Relaxed structures: Cmce P(010) on Fd-3m C(111)

3 cells of P(010) on 8 of C(111), with [001] along [1-21]; the film is strained by +2.1% and −2.8% in the plane and −0.4% along its normal. The learned potential PET-MAD placed the film on the substrate, for up to three pairs of terminations. DFT then relaxed up to 6 Å on each side of the interface, with the rest of the substrate held and the rest of the film rigid, and the same atoms of each slab alone.

The interface (C112H8P60), relaxed in r2SCAN+rVV10:
180
Lattice="0 4.3586 0 -10.0658 0 0 0 0 53.76" pbc="T T F"
H -8.806 0.726 7.076
H -6.29 0.726 7.076
H -3.773 0.726 7.076
H -1.257 0.726 7.076
H -10.064 2.905 7.076
H -7.548 2.905 7.076
H -5.031 2.905 7.076
H -2.515 2.905 7.076
C -8.807 0.726 8.176
C -6.291 0.726 8.176
C -3.774 0.726 8.176
C -1.258 0.726 8.176
C -7.549 2.905 8.176
C -5.032 2.905 8.176
C -2.516 2.905 8.176
C 0 2.905 8.176
C -7.549 1.452 8.66
C -5.032 1.452 8.66
C -2.516 1.452 8.66
C 0.001 1.452 8.66
C -8.807 3.631 8.66
C -6.291 3.631 8.66
C -3.774 3.631 8.66
C -1.258 3.631 8.66
C -7.549 1.452 10.202
C -5.033 1.452 10.202
C -2.516 1.452 10.202
C 0 1.452 10.202
C -8.807 3.632 10.202
C -6.291 3.632 10.202
C -3.775 3.632 10.202
C -1.258 3.632 10.202
C -7.549 0 10.715
C -5.033 0 10.715
C -2.516 0 10.715
C 0 0 10.715
C -8.807 2.179 10.715
C -6.291 2.179 10.715
C -3.774 2.179 10.715
C -1.258 2.179 10.715
C -7.549 0 12.252
C -5.033 0 12.252
C -2.517 0 12.252
C 0 0 12.252
C -8.808 2.179 12.252
C -6.291 2.179 12.252
C -3.775 2.179 12.252
C -1.258 2.179 12.252
C -8.808 0.726 12.766
C -6.291 0.726 12.766
C -3.775 0.726 12.766
C -1.258 0.726 12.766
C -7.549 2.906 12.766
C -5.033 2.906 12.766
C -2.517 2.906 12.766
C 0 2.906 12.766
C -8.808 0.726 14.307
C -6.291 0.726 14.307
C -3.775 0.726 14.307
C -1.258 0.726 14.307
C -7.549 2.906 14.307
C -5.033 2.906 14.307
C -2.517 2.906 14.307
C 0 2.906 14.307
C -7.549 1.453 14.821
C -5.033 1.453 14.821
C -2.517 1.453 14.821
C 0 1.453 14.821
C -8.808 3.632 14.821
C -6.291 3.632 14.821
C -3.775 3.632 14.821
C -1.258 3.632 14.821
C -7.549 1.453 16.362
C -5.033 1.453 16.362
C -2.517 1.453 16.362
C 0 1.453 16.362
C -8.808 3.632 16.362
C -6.291 3.632 16.362
C -3.775 3.632 16.362
C -1.258 3.632 16.362
C -7.549 0 16.875
C -5.033 0 16.875
C -2.517 0 16.875
C 0 0 16.875
C -8.808 2.179 16.875
C -6.291 2.179 16.875
C -3.775 2.179 16.875
C -1.258 2.179 16.875
C -5.028 0 18.443
C -8.805 2.18 18.406
C -6.29 2.182 18.441
C -3.775 2.183 18.438
C -1.258 2.177 18.407
C -7.547 4.358 18.413
C -2.52 4.354 18.411
C -0.001 4.351 18.401
C -8.803 0.728 18.891
C -6.291 0.727 18.948
C -3.768 0.732 18.946
C -1.267 0.725 18.89
C -7.553 2.905 18.938
C -2.512 2.902 18.933
C 0.001 2.894 18.912
C -5.031 2.908 18.974
C -8.818 0.708 20.398
C -1.246 0.705 20.398
C -6.31 0.728 20.513
C -3.755 0.73 20.509
C -10.064 2.889 20.495
C -7.585 2.909 20.524
C -2.483 2.907 20.52
C -5.034 2.91 20.586
C 0 1.389 20.904
C -8.852 3.644 20.925
C -1.214 3.64 20.923
C -7.599 1.446 20.982
C -5.032 1.429 21.037
C -2.466 1.444 20.981
C -6.333 3.65 21.034
C -3.734 3.651 21.032
P -10.06 0.411 22.54
P -7.931 1.333 22.897
P -2.123 1.329 22.894
P -5.029 1.154 22.958
P -6.597 3.9 22.959
P -3.462 3.897 22.959
P -10.065 3.512 25.023
P -8.386 2.183 25.456
P -1.68 2.186 25.454
P -6.686 3.539 25.463
P -3.379 3.543 25.464
P -5.031 2.121 25.638
P -10.057 1.394 28.738
P -6.702 1.394 28.738
P -3.347 1.394 28.738
P -8.38 4.299 28.738
P -5.024 4.299 28.738
P -1.669 4.299 28.738
P -10.057 2.119 30.861
P -6.702 2.119 30.861
P -3.346 2.119 30.861
P -8.38 3.574 30.862
P -5.024 3.574 30.862
P -1.669 3.574 30.862
P -8.38 1.394 34.043
P -5.024 1.394 34.043
P -1.669 1.394 34.043
P -10.057 4.299 34.044
P -6.702 4.299 34.044
P -3.347 4.299 34.044
P -8.38 2.119 36.166
P -5.024 2.119 36.166
P -1.669 2.119 36.166
P -10.057 3.574 36.167
P -6.702 3.574 36.167
P -3.347 3.574 36.167
P -10.057 1.394 39.349
P -6.702 1.394 39.349
P -3.347 1.394 39.349
P -8.38 4.299 39.35
P -5.024 4.299 39.35
P -1.669 4.299 39.35
P -10.057 2.119 41.472
P -6.702 2.119 41.472
P -3.346 2.119 41.472
P -8.38 3.574 41.473
P -5.024 3.574 41.473
P -1.669 3.574 41.473
P -8.389 1.426 44.641
P -5.034 1.426 44.641
P -1.678 1.426 44.641
P -10.064 4.336 44.637
P -6.709 4.336 44.637
P -3.354 4.336 44.637
P -8.388 2.159 46.745
P -5.033 2.159 46.745
P -1.677 2.159 46.745
P -6.711 3.603 46.739
P -3.355 3.603 46.739
P 0 3.603 46.739

The strained slab of Cmce P(010) alone (P60), relaxed in r2SCAN+rVV10:
60
Lattice="0 4.3586 0 -10.0658 0 0 0 0 38.4" pbc="T T F"
P -8.387 1.337 7.525
P -5.032 1.337 7.526
P -1.677 1.338 7.526
P -10.065 4.241 7.523
P -6.71 4.24 7.523
P -3.354 4.24 7.524
P -8.386 2.057 9.655
P -5.031 2.057 9.655
P -1.676 2.057 9.656
P -10.064 3.519 9.652
P -6.709 3.519 9.653
P -3.353 3.519 9.653
P -10.057 1.294 12.831
P -6.702 1.294 12.831
P -3.346 1.294 12.831
P -8.379 4.199 12.832
P -5.024 4.199 12.832
P -1.668 4.199 12.832
P -10.056 2.018 14.954
P -6.701 2.018 14.954
P -3.346 2.018 14.954
P -8.379 3.474 14.955
P -5.024 3.474 14.955
P -1.668 3.474 14.955
P -8.379 1.294 18.137
P -5.024 1.294 18.137
P -1.669 1.294 18.137
P -10.056 4.199 18.138
P -6.701 4.199 18.138
P -3.346 4.199 18.138
P -8.379 2.018 20.26
P -5.024 2.018 20.26
P -1.668 2.018 20.26
P -10.057 3.474 20.261
P -6.701 3.474 20.261
P -3.346 3.474 20.261
P -10.057 1.294 23.442
P -6.702 1.294 23.442
P -3.346 1.294 23.442
P -8.379 4.199 23.443
P -5.024 4.199 23.443
P -1.668 4.199 23.443
P -10.056 2.018 25.566
P -6.701 2.018 25.566
P -3.346 2.018 25.566
P -8.379 3.474 25.566
P -5.024 3.474 25.566
P -1.668 3.474 25.566
P -8.388 1.326 28.735
P -5.033 1.326 28.735
P -1.678 1.326 28.735
P -10.064 4.236 28.731
P -6.709 4.236 28.731
P -3.353 4.236 28.731
P -8.387 2.059 30.838
P -5.032 2.059 30.838
P -1.677 2.059 30.838
P -6.71 3.503 30.832
P -3.355 3.503 30.832
P 0.001 3.503 30.832
